Relaxed structures from a DFT study of Al-La divacancy in Al2La (Fd-3m)

They can include metastable forms and reference structures, such as a clean host or a free molecule. Learned potentials proposed many of the starting structures, and made any amorphous part.

A periodic cell (Al63La31), relaxed in r2SCAN:
94
Lattice="8.1341 8.1341 8.1341 -8.1341 8.1341 8.1341 8.1341 -8.1341 8.1341" pbc="T T T"
Al 1.104 3.078 3.081
La 0.183 -0.112 3.848
La -4.039 4.039 4.037
Al -0.987 3.015 5.043
Al 3.081 -0.983 5.105
La 2.038 2.029 6.089
La -2.051 6.093 6.113
Al 5.063 -5.051 7.064
Al 3.053 -3.044 7.086
Al 1.013 -1.014 7.071
Al -0.986 0.987 7.055
Al -3.019 3.025 7.077
Al -5.052 5.053 7.072
Al 3.038 5.089 7.144
Al 1.003 7.122 7.132
Al 5.127 3.062 7.164
La 0.011 4.048 8.117
La 4.082 0.018 8.155
La -4.284 8.022 8.315
Al 5.09 -3.055 9.136
Al 7.125 -1.03 9.146
Al 1.017 1.009 9.141
Al -3.034 5.077 9.114
Al 5.099 5.079 9.15
Al -1.062 7.12 9.145
Al 7.054 7.085 9.055
Al 1.009 9.143 9.149
Al 3.052 3.053 9.157
La -2.035 2.048 10.148
La 2.034 -2.031 10.161
La 6.107 2.032 10.179
La 2.029 6.103 10.166
La -2.043 10.163 10.17
Al 7.128 -3.061 11.184
Al 5.075 -1.027 11.197
Al 3.049 1.01 11.202
Al 9.116 3.007 11.214
Al 1.008 3.06 11.192
Al -1.046 5.09 11.185
Al 7.074 5.052 11.214
Al 5.115 7.103 11.179
Al -3.027 7.151 11.213
Al 3.07 9.145 11.182
Al -4.97 9.307 11.296
La -4.22 4.219 12.046
La -0.008 0.021 12.195
La 8.107 -0.014 12.224
La 4.039 4.039 12.228
La 0.022 8.152 12.214
Al 9.161 -3.051 13.213
Al 3.047 -1.031 13.247
Al 11.165 -0.984 13.213
Al 7.079 3.025 13.247
Al -1.068 3.083 13.195
Al 1.003 5.079 13.222
Al 9.116 5.077 13.233
Al 3.064 7.107 13.207
Al 5.144 9.122 13.172
Al 1.017 13.213 13.232
Al 5.04 0.987 13.276
Al -3.008 9.198 13.259
Al -0.969 11.196 13.259
La 2.001 2.021 14.226
La 10.15 2.048 14.231
La -2.037 6.107 14.23
La 6.115 6.094 14.216
La 2.047 10.166 14.239
Al 7.057 0.987 15.28
Al 5.045 3.015 15.28
Al 3.051 5.073 15.261
Al 1.014 7.104 15.258
Al -0.982 9.183 15.285
La 4.091 8.12 16.239
La 12.197 0.021 16.259
La 0.017 4.043 16.283
La 8.119 4.048 16.277
La 0.15 12.345 16.416
Al 3.081 11.142 17.248
Al 11.194 3.06 17.275
Al 5.081 5.083 17.294
Al 7.134 7.122 17.269
Al 1.019 9.167 17.285
Al 3.083 3.078 17.371
La 14.229 2.02 18.266
La 2.035 6.104 18.301
Al 9.159 3.053 19.318
Al 7.146 5.089 19.305
Al 5.081 7.151 19.297
Al 3.045 9.176 19.311
La 4.147 4.158 20.414
Al 5.054 9.193 21.32
La 6.053 6.06 22.319
Al 9.057 7.085 23.32
Al 7.067 9.108 23.334

A periodic cell (Al63La31), relaxed in r2SCAN:
94
Lattice="8.1341 8.1341 8.1341 -8.1341 8.1341 8.1341 8.1341 -8.1341 8.1341" pbc="T T T"
Al 3.05 1.029 3.049
Al 1.029 3.051 3.049
La 0.018 0.019 4.058
Al 3.059 -1.004 5.079
Al 5.108 0.978 5.107
Al -1.005 3.06 5.079
Al 0.977 5.108 5.107
La 2.171 2.172 5.947
La 5.895 5.895 5.894
La 6.128 -2.055 6.127
La -2.056 6.128 6.127
Al 3.059 -3.043 7.104
Al 1.04 -0.976 7.076
Al -0.977 1.041 7.076
Al 7.15 0.984 7.149
Al -3.044 3.06 7.104
Al 0.984 7.15 7.149
Al 5.109 3.003 7.164
Al 3.002 5.11 7.164
La 4.075 0.006 8.132
La 0.005 4.075 8.132
La 8.129 4.073 8.129
La 4.073 8.13 8.128
La 8.153 -4.075 8.152
Al 7.059 7.06 9.043
Al 1.042 1.043 9.113
Al 3.048 3.048 9.132
Al 5.078 5.079 9.118
Al 5.099 -3.063 9.159
Al 7.157 -1.056 9.173
Al 9.177 0.98 9.176
Al -3.063 5.1 9.158
Al -1.057 7.158 9.173
Al 0.979 9.177 9.176
La 2.051 -2.01 10.142
La -2.011 2.051 10.141
La 10.133 6.094 10.133
La 6.093 10.134 10.132
La 6.123 2.009 10.184
La 2.008 6.124 10.184
La 10.305 -2.186 10.304
La -2.186 10.306 10.304
Al 7.129 -3.054 11.192
Al 5.09 -1.029 11.192
Al 3.051 1.028 11.191
Al 11.182 1 11.181
Al 1.028 3.052 11.191
Al 9.162 3.058 11.184
Al -1.03 5.091 11.192
Al 7.103 5.087 11.175
Al -3.055 7.13 11.192
Al 5.087 7.104 11.175
Al 3.058 9.162 11.184
Al 0.999 11.182 11.181
La 8.139 -0.001 12.208
La 4.062 4.062 12.198
La 12.196 4.065 12.195
La -0.001 8.14 12.208
La 4.065 12.196 12.195
Al 3.042 -1.031 13.22
Al 11.136 -0.969 13.243
Al 5.071 1.026 13.233
Al 13.212 0.985 13.211
Al -1.031 3.043 13.22
Al 7.105 3.06 13.223
Al 1.025 5.071 13.233
Al 9.159 5.1 13.204
Al 3.059 7.105 13.223
Al 5.1 9.16 13.204
Al -0.97 11.137 13.243
Al 0.985 13.213 13.211
La 1.999 2 14.226
La 6.128 6.128 14.212
La 10.143 2.051 14.256
La 2.051 10.143 14.256
Al 15.193 0.91 15.192
Al 13.221 3.042 15.236
Al 3.042 13.221 15.236
Al 0.91 15.194 15.192
Al 7.077 1.041 15.29
Al 5.08 3.06 15.263
Al 3.059 5.08 15.263
Al 1.04 7.078 15.29
La 4.059 0.019 16.285
La 8.133 4.075 16.273
La 4.075 8.133 16.273
Al 5.108 5.108 17.245
Al 3.05 3.051 17.296
Al 11.192 3.052 17.295
Al 7.15 7.15 17.251
Al 3.051 11.192 17.295
Al 7.164 5.11 19.27
Al 5.109 7.165 19.27
La 8.129 8.13 20.34

A periodic cell (Al63La31), relaxed in r2SCAN:
94
Lattice="8.1341 8.1341 8.1341 -8.1341 8.1341 8.1341 8.1341 -8.1341 8.1341" pbc="T T T"
Al 3.044 1.039 3.043
La 0.001 0.008 4.046
La 4.11 4.096 4.109
Al 3.026 -1.047 5.037
Al 5.047 0.993 5.046
Al -1.032 3.061 5.089
Al 1.028 5.081 5.089
La 6.088 -2.055 6.087
La 2.003 2.007 6.056
La 6.199 5.921 6.198
Al 5.096 -5.084 7.114
Al 7.086 0.978 7.086
Al 5.036 3.005 7.091
Al -5.036 5.116 7.088
Al 3.058 5.082 7.131
Al 1.024 7.116 7.126
La 8.148 -4.059 8.147
La 4.071 0.007 8.124
La -0.002 4.065 8.136
La 4.099 8.132 8.156
Al 5.098 -3.049 9.149
Al 7.117 -1.003 9.145
Al 1.026 1.025 9.145
Al 3.066 3.051 9.146
Al -3.073 5.088 9.144
Al -1.036 7.111 9.142
Al 7.095 7.099 9.125
Al 9.179 0.974 9.179
Al 5.05 5.117 9.173
Al 1.012 9.159 9.159
La 6.257 2.19 10.009
La 10.023 5.93 10.023
La 2.053 -2.008 10.147
La 10.182 -2.062 10.181
La -2.008 2.012 10.189
La 2.014 6.126 10.186
La 6.073 10.167 10.177
Al 9.194 -5.059 11.199
Al 7.113 -3.044 11.18
Al 5.112 -0.978 11.159
Al 3.099 1.048 11.163
Al 11.212 0.987 11.211
Al 9.182 3.025 11.225
Al 1.03 3.058 11.185
Al -1.029 5.08 11.181
Al 7.089 5.116 11.232
Al -3.096 7.088 11.159
Al 5.056 7.134 11.219
Al 3.03 9.182 11.232
Al 1.013 11.184 11.2
La 4.063 -4.061 12.2
La 0.024 -0.002 12.232
La 8.148 0.009 12.192
La 4.066 4.073 12.196
La 12.187 4.059 12.186
La -0.009 8.142 12.204
Al 3.085 -1.001 13.19
Al 11.216 -1.033 13.247
Al 5.109 1.045 13.18
Al -1.019 3.05 13.229
Al 7.117 3.056 13.198
Al 1.016 5.086 13.231
Al 9.145 5.088 13.194
Al 3.026 7.157 13.246
Al 5.047 9.179 13.242
Al -1.042 11.139 13.17
Al 13.251 0.976 13.25
La 6.117 -2.007 14.219
La 2.044 2.033 14.205
La 10.19 2.012 14.259
La 6.085 6.128 14.251
La 1.877 10.323 14.392
Al 7.11 1.021 15.241
Al 5.09 3.06 15.235
Al 3.047 5.09 15.247
Al 11.181 5.08 15.238
Al 9.143 7.111 15.232
Al 7.108 9.156 15.243
Al 15.252 0.946 15.251
Al 1.011 7.131 15.25
Al 5.065 11.191 15.25
La 4.047 0.008 16.269
La 8.137 4.065 16.266
La 4.059 8.144 16.281
Al 3.066 3.075 17.327
Al 11.186 3.057 17.297
Al 5.09 5.08 17.295
Al 7.127 7.115 17.292
Al 3.092 11.159 17.316
La 6.058 2.008 18.271
Al 7.132 5.081 19.325
Al 5.114 7.101 19.35
Al 9.175 5.117 21.318
Al 9.127 7.099 23.362
